Relaxed structures from a DFT study of CCHC(CC)CHCHCC adsorbed on Ru(0001) precovered with 7.9 O per nm²

They can include metastable forms and reference structures, such as a clean host or a free molecule. Learned potentials proposed many of the starting structures, and made any amorphous part.

A slab (C9H3O8Ru64), relaxed in rev-vdW-DF2 with the first 32 atoms held:
84
Lattice="10.8425 0 0 -5.4212 9.3898 0 0 0 25" pbc="T T F"
Ru 0 1.565 6
Ru 2.711 1.565 6
Ru 5.421 1.565 6
Ru 8.132 1.565 6
Ru -1.355 3.912 6
Ru 1.355 3.912 6
Ru 4.066 3.912 6
Ru 6.777 3.912 6
Ru -2.711 6.26 6
Ru 0 6.26 6
Ru 2.711 6.26 6
Ru 5.421 6.26 6
Ru -4.066 8.607 6
Ru -1.355 8.607 6
Ru 1.355 8.607 6
Ru 4.066 8.607 6
Ru 1.355 0.783 8.138
Ru 4.066 0.783 8.138
Ru 6.777 0.783 8.138
Ru 9.487 0.783 8.138
Ru 0 3.13 8.138
Ru 2.711 3.13 8.138
Ru 5.421 3.13 8.138
Ru 8.132 3.13 8.138
Ru -1.355 5.477 8.138
Ru 1.355 5.477 8.138
Ru 4.066 5.477 8.138
Ru 6.777 5.477 8.138
Ru -2.711 7.825 8.138
Ru 0 7.825 8.138
Ru 2.711 7.825 8.138
Ru 5.421 7.825 8.138
Ru 2.731 1.57 10.228
Ru 5.396 1.568 10.231
Ru 2.712 6.231 10.222
Ru 5.429 6.234 10.24
Ru 0.026 6.251 10.248
Ru -0.009 1.56 10.275
Ru 8.134 1.556 10.263
Ru -1.36 3.924 10.26
Ru 1.362 3.928 10.271
Ru 4.068 3.93 10.319
Ru 6.775 3.925 10.257
Ru -2.737 6.261 10.261
Ru -4.076 8.613 10.308
Ru -1.363 8.63 10.259
Ru 1.359 8.61 10.281
Ru 4.072 8.611 10.308
Ru 6.828 0.746 12.393
Ru 5.435 3.127 12.421
Ru 8.174 3.137 12.351
Ru -0.082 3.165 12.373
Ru -1.341 5.465 12.39
Ru 4.065 5.497 12.425
Ru -2.702 7.829 12.422
Ru 0.004 7.821 12.409
Ru 2.682 7.867 12.449
Ru 1.35 0.817 12.462
Ru 4.066 0.776 12.46
Ru 9.437 0.812 12.539
Ru 2.737 3.119 12.453
Ru 1.382 5.477 12.489
Ru 6.767 5.468 12.466
Ru 5.451 7.839 12.513
O 5.484 1.562 13.628
O 6.867 3.83 13.649
O -2.689 6.243 13.64
O 2.746 1.571 13.7
C 1.361 3.843 13.672
O 5.398 6.233 13.691
O -0.007 6.261 13.672
O 2.752 6.303 13.689
O -1.345 8.588 13.661
C -5.326 9.248 13.834
C 2.56 9.286 13.883
C 0.056 1.181 14.103
C 0.459 3.548 14.707
C 8.395 0.475 14.962
C -0.094 2.258 15.044
H 0.061 4.404 15.267
C 8.735 1.209 16.049
C -1.053 2.143 16.061
H -1.067 2.908 16.841
H 8.071 1.154 16.918

A slab (C9H3O8Ru64), relaxed in rev-vdW-DF2 with the first 32 atoms held:
84
Lattice="10.8425 0 0 -5.4212 9.3898 0 0 0 25" pbc="T T F"
Ru 0 1.565 6
Ru 2.711 1.565 6
Ru 5.421 1.565 6
Ru 8.132 1.565 6
Ru -1.355 3.912 6
Ru 1.355 3.912 6
Ru 4.066 3.912 6
Ru 6.777 3.912 6
Ru -2.711 6.26 6
Ru 0 6.26 6
Ru 2.711 6.26 6
Ru 5.421 6.26 6
Ru -4.066 8.607 6
Ru -1.355 8.607 6
Ru 1.355 8.607 6
Ru 4.066 8.607 6
Ru 1.355 0.783 8.138
Ru 4.066 0.783 8.138
Ru 6.777 0.783 8.138
Ru 9.487 0.783 8.138
Ru 0 3.13 8.138
Ru 2.711 3.13 8.138
Ru 5.421 3.13 8.138
Ru 8.132 3.13 8.138
Ru -1.355 5.477 8.138
Ru 1.355 5.477 8.138
Ru 4.066 5.477 8.138
Ru 6.777 5.477 8.138
Ru -2.711 7.825 8.138
Ru 0 7.825 8.138
Ru 2.711 7.825 8.138
Ru 5.421 7.825 8.138
Ru -0.019 1.583 10.238
Ru 1.33 3.918 10.225
Ru 6.781 3.939 10.235
Ru -2.732 6.241 10.242
Ru -1.364 8.604 10.249
Ru 2.719 1.572 10.284
Ru 5.424 1.571 10.261
Ru 8.147 1.555 10.281
Ru -1.339 3.902 10.298
Ru 4.065 3.901 10.309
Ru 0.01 6.233 10.263
Ru 5.448 6.237 10.262
Ru 2.686 6.255 10.258
Ru -4.062 8.604 10.274
Ru 1.371 8.605 10.28
Ru 4.053 8.631 10.259
Ru 1.412 0.724 12.431
Ru 6.744 0.705 12.426
Ru 0.017 3.126 12.424
Ru 8.139 3.159 12.448
Ru -1.364 5.465 12.442
Ru 4.068 5.481 12.419
Ru 2.706 7.833 12.405
Ru 5.425 7.822 12.407
Ru -2.713 7.925 12.395
Ru 0.023 7.864 12.362
Ru 3.995 0.761 12.485
Ru 9.511 0.797 12.474
Ru 2.737 3.138 12.513
Ru 5.433 3.109 12.453
Ru 1.339 5.466 12.481
Ru 6.763 5.486 12.461
C 8.091 1.598 13.646
O -2.703 6.338 13.62
O 0.084 1.55 13.664
O 1.338 3.885 13.699
O 6.794 3.935 13.691
C -0.057 6.304 13.723
O 2.721 6.279 13.657
O 5.407 6.276 13.668
O 4.078 8.599 13.665
O -2.734 9.344 13.811
C 3.966 2.462 13.859
C 5.106 1.798 14.1
C -0.012 7.472 14.386
C 7.379 0.912 14.669
C 5.983 0.974 14.868
H 7.918 0.149 15.243
C -0.239 8.113 15.619
C 5.343 0.058 15.833
H -0.647 7.495 16.426
H 4.957 0.51 16.752

A slab (C9H3O8Ru64), relaxed in rev-vdW-DF2 with the first 32 atoms held:
84
Lattice="10.8425 0 0 -5.4212 9.3898 0 0 0 25" pbc="T T F"
Ru 0 1.565 6
Ru 2.711 1.565 6
Ru 5.421 1.565 6
Ru 8.132 1.565 6
Ru -1.355 3.912 6
Ru 1.355 3.912 6
Ru 4.066 3.912 6
Ru 6.777 3.912 6
Ru -2.711 6.26 6
Ru 0 6.26 6
Ru 2.711 6.26 6
Ru 5.421 6.26 6
Ru -4.066 8.607 6
Ru -1.355 8.607 6
Ru 1.355 8.607 6
Ru 4.066 8.607 6
Ru 1.355 0.783 8.138
Ru 4.066 0.783 8.138
Ru 6.777 0.783 8.138
Ru 9.487 0.783 8.138
Ru 0 3.13 8.138
Ru 2.711 3.13 8.138
Ru 5.421 3.13 8.138
Ru 8.132 3.13 8.138
Ru -1.355 5.477 8.138
Ru 1.355 5.477 8.138
Ru 4.066 5.477 8.138
Ru 6.777 5.477 8.138
Ru -2.711 7.825 8.138
Ru 0 7.825 8.138
Ru 2.711 7.825 8.138
Ru 5.421 7.825 8.138
Ru -0.007 1.576 10.247
Ru 5.385 1.573 10.198
Ru -1.336 3.899 10.246
Ru 6.758 3.891 10.244
Ru 2.706 6.217 10.246
Ru -1.358 8.608 10.243
Ru 1.347 8.604 10.237
Ru 2.705 1.562 10.33
Ru 8.149 1.574 10.302
Ru 1.33 3.907 10.256
Ru 4.088 3.906 10.259
Ru -2.71 6.279 10.33
Ru -0.006 6.28 10.275
Ru 5.418 6.258 10.27
Ru -4.064 8.608 10.258
Ru 4.094 8.618 10.261
Ru 2.707 7.788 12.279
Ru 1.33 0.806 12.414
Ru 4.061 0.779 12.436
Ru 6.777 0.798 12.361
Ru 2.711 3.108 12.411
Ru 8.158 3.154 12.394
Ru 1.367 5.441 12.406
Ru -2.674 7.821 12.422
Ru -0.022 3.082 12.485
Ru 5.421 3.089 12.466
Ru -1.358 5.494 12.491
Ru 4.04 5.543 12.493
Ru 6.817 5.476 12.47
Ru 5.388 7.807 12.453
Ru 9.357 0.718 12.556
Ru 0.068 7.837 12.566
O 4.029 3.901 13.649
O -4.041 8.635 13.625
O -0.059 1.486 13.695
O 5.437 1.516 13.684
O -1.395 3.898 13.702
O 1.399 3.858 13.676
O 6.831 3.861 13.656
O -1.388 8.635 13.719
C -0.028 6.271 13.757
C 5.603 6.253 13.765
C 2.484 9.28 13.753
C 1.681 8.188 14.087
C 4.496 6.751 14.326
C 0.615 6.261 15.029
C 1.616 7.211 15.155
H 0.493 5.427 15.725
C 4.021 6.991 15.656
C 2.733 7.115 16.078
H 4.804 6.921 16.418
H 2.535 7.067 17.152

A slab (C9H3O8Ru64), relaxed in rev-vdW-DF2 with the first 32 atoms held:
84
Lattice="10.8425 0 0 -5.4212 9.3898 0 0 0 25" pbc="T T F"
Ru 0 1.565 6
Ru 2.711 1.565 6
Ru 5.421 1.565 6
Ru 8.132 1.565 6
Ru -1.355 3.912 6
Ru 1.355 3.912 6
Ru 4.066 3.912 6
Ru 6.777 3.912 6
Ru -2.711 6.26 6
Ru 0 6.26 6
Ru 2.711 6.26 6
Ru 5.421 6.26 6
Ru -4.066 8.607 6
Ru -1.355 8.607 6
Ru 1.355 8.607 6
Ru 4.066 8.607 6
Ru 1.355 0.783 8.138
Ru 4.066 0.783 8.138
Ru 6.777 0.783 8.138
Ru 9.487 0.783 8.138
Ru 0 3.13 8.138
Ru 2.711 3.13 8.138
Ru 5.421 3.13 8.138
Ru 8.132 3.13 8.138
Ru -1.355 5.477 8.138
Ru 1.355 5.477 8.138
Ru 4.066 5.477 8.138
Ru 6.777 5.477 8.138
Ru -2.711 7.825 8.138
Ru 0 7.825 8.138
Ru 2.711 7.825 8.138
Ru 5.421 7.825 8.138
Ru 5.405 1.574 10.224
Ru 2.723 6.225 10.248
Ru 0.013 6.257 10.248
Ru -1.363 8.624 10.242
Ru -0.011 1.569 10.261
Ru 2.731 1.579 10.258
Ru 8.14 1.555 10.263
Ru -1.35 3.916 10.268
Ru 1.354 3.921 10.27
Ru 4.08 3.934 10.262
Ru 6.769 3.916 10.278
Ru 5.42 6.23 10.256
Ru -2.733 6.262 10.26
Ru -4.077 8.595 10.273
Ru 1.355 8.613 10.29
Ru 4.074 8.609 10.301
Ru 1.361 0.844 12.348
Ru 6.827 0.743 12.399
Ru 4.022 0.764 12.401
Ru -0.072 3.138 12.387
Ru 2.736 3.103 12.429
Ru 8.181 3.134 12.359
Ru -1.335 5.469 12.398
Ru -0.007 7.827 12.43
Ru -2.706 7.875 12.412
Ru 2.682 7.866 12.438
Ru 5.428 3.108 12.472
Ru 1.351 5.489 12.493
Ru 4.079 5.5 12.508
Ru 6.787 5.486 12.471
Ru 5.457 7.85 12.504
Ru 9.434 0.819 12.561
O 5.435 1.486 13.609
O -2.676 6.28 13.627
C 1.344 3.817 13.657
O 6.919 3.833 13.659
O 4.059 3.853 13.714
O -0.023 6.267 13.694
O 2.713 6.335 13.695
O 5.447 6.298 13.715
O -1.394 8.645 13.68
C -5.261 9.287 13.792
C 2.556 9.274 13.87
C 0.237 1.206 14.101
C 0.547 3.546 14.776
C 8.496 0.496 14.888
C 0.02 2.247 15.075
H 0.191 4.39 15.379
C 8.859 1.148 16.023
C -0.933 2.076 16.091
H 8.204 1.021 16.892
H -0.941 2.795 16.913

A slab (C9H3O8Ru64), relaxed in rev-vdW-DF2 with the first 32 atoms held:
84
Lattice="10.8425 0 0 -5.4212 9.3898 0 0 0 25" pbc="T T F"
Ru 0 1.565 6
Ru 2.711 1.565 6
Ru 5.421 1.565 6
Ru 8.132 1.565 6
Ru -1.355 3.912 6
Ru 1.355 3.912 6
Ru 4.066 3.912 6
Ru 6.777 3.912 6
Ru -2.711 6.26 6
Ru 0 6.26 6
Ru 2.711 6.26 6
Ru 5.421 6.26 6
Ru -4.066 8.607 6
Ru -1.355 8.607 6
Ru 1.355 8.607 6
Ru 4.066 8.607 6
Ru 1.355 0.783 8.138
Ru 4.066 0.783 8.138
Ru 6.777 0.783 8.138
Ru 9.487 0.783 8.138
Ru 0 3.13 8.138
Ru 2.711 3.13 8.138
Ru 5.421 3.13 8.138
Ru 8.132 3.13 8.138
Ru -1.355 5.477 8.138
Ru 1.355 5.477 8.138
Ru 4.066 5.477 8.138
Ru 6.777 5.477 8.138
Ru -2.711 7.825 8.138
Ru 0 7.825 8.138
Ru 2.711 7.825 8.138
Ru 5.421 7.825 8.138
Ru 2.698 1.574 10.234
Ru 1.364 3.941 10.212
Ru 6.769 3.927 10.237
Ru -2.717 6.266 10.229
Ru 1.356 8.589 10.243
Ru 4.047 8.573 10.24
Ru -0.004 1.566 10.29
Ru 5.421 1.571 10.255
Ru 8.126 1.568 10.269
Ru -1.368 3.92 10.291
Ru 4.053 3.905 10.296
Ru 0.005 6.257 10.254
Ru 2.689 6.276 10.282
Ru 5.421 6.268 10.266
Ru -4.085 8.603 10.257
Ru -1.37 8.628 10.343
Ru 1.366 0.773 12.389
Ru 6.765 0.806 12.426
Ru 9.483 0.853 12.442
Ru 2.652 3.143 12.404
Ru 5.442 3.166 12.375
Ru 4.068 5.422 12.436
Ru 6.767 5.429 12.438
Ru -1.373 5.506 12.383
Ru -2.711 7.849 12.43
Ru -0.028 7.863 12.408
Ru 4.054 0.797 12.486
Ru -0.053 3.102 12.454
Ru 8.166 3.178 12.47
Ru 1.318 5.448 12.473
Ru 2.706 7.858 12.501
Ru 5.404 7.889 12.585
O 2.658 1.593 13.655
O 1.299 3.861 13.696
O -2.695 6.246 13.651
O 2.712 6.216 13.663
O -0.073 6.285 13.659
C 5.389 6.279 13.697
O 1.294 8.638 13.676
O -3.997 8.692 13.718
O 4.016 8.753 13.738
C 5.347 1.601 13.75
C 9.493 2.323 13.77
C 6.578 2.005 14.118
C 5.554 5.043 14.211
C 8.757 2.968 14.792
C 7.358 2.807 14.973
H -1.593 3.745 15.388
C 5.719 4.564 15.56
C 6.606 3.621 15.939
H 5.17 5.123 16.324
H 6.808 3.462 17.002
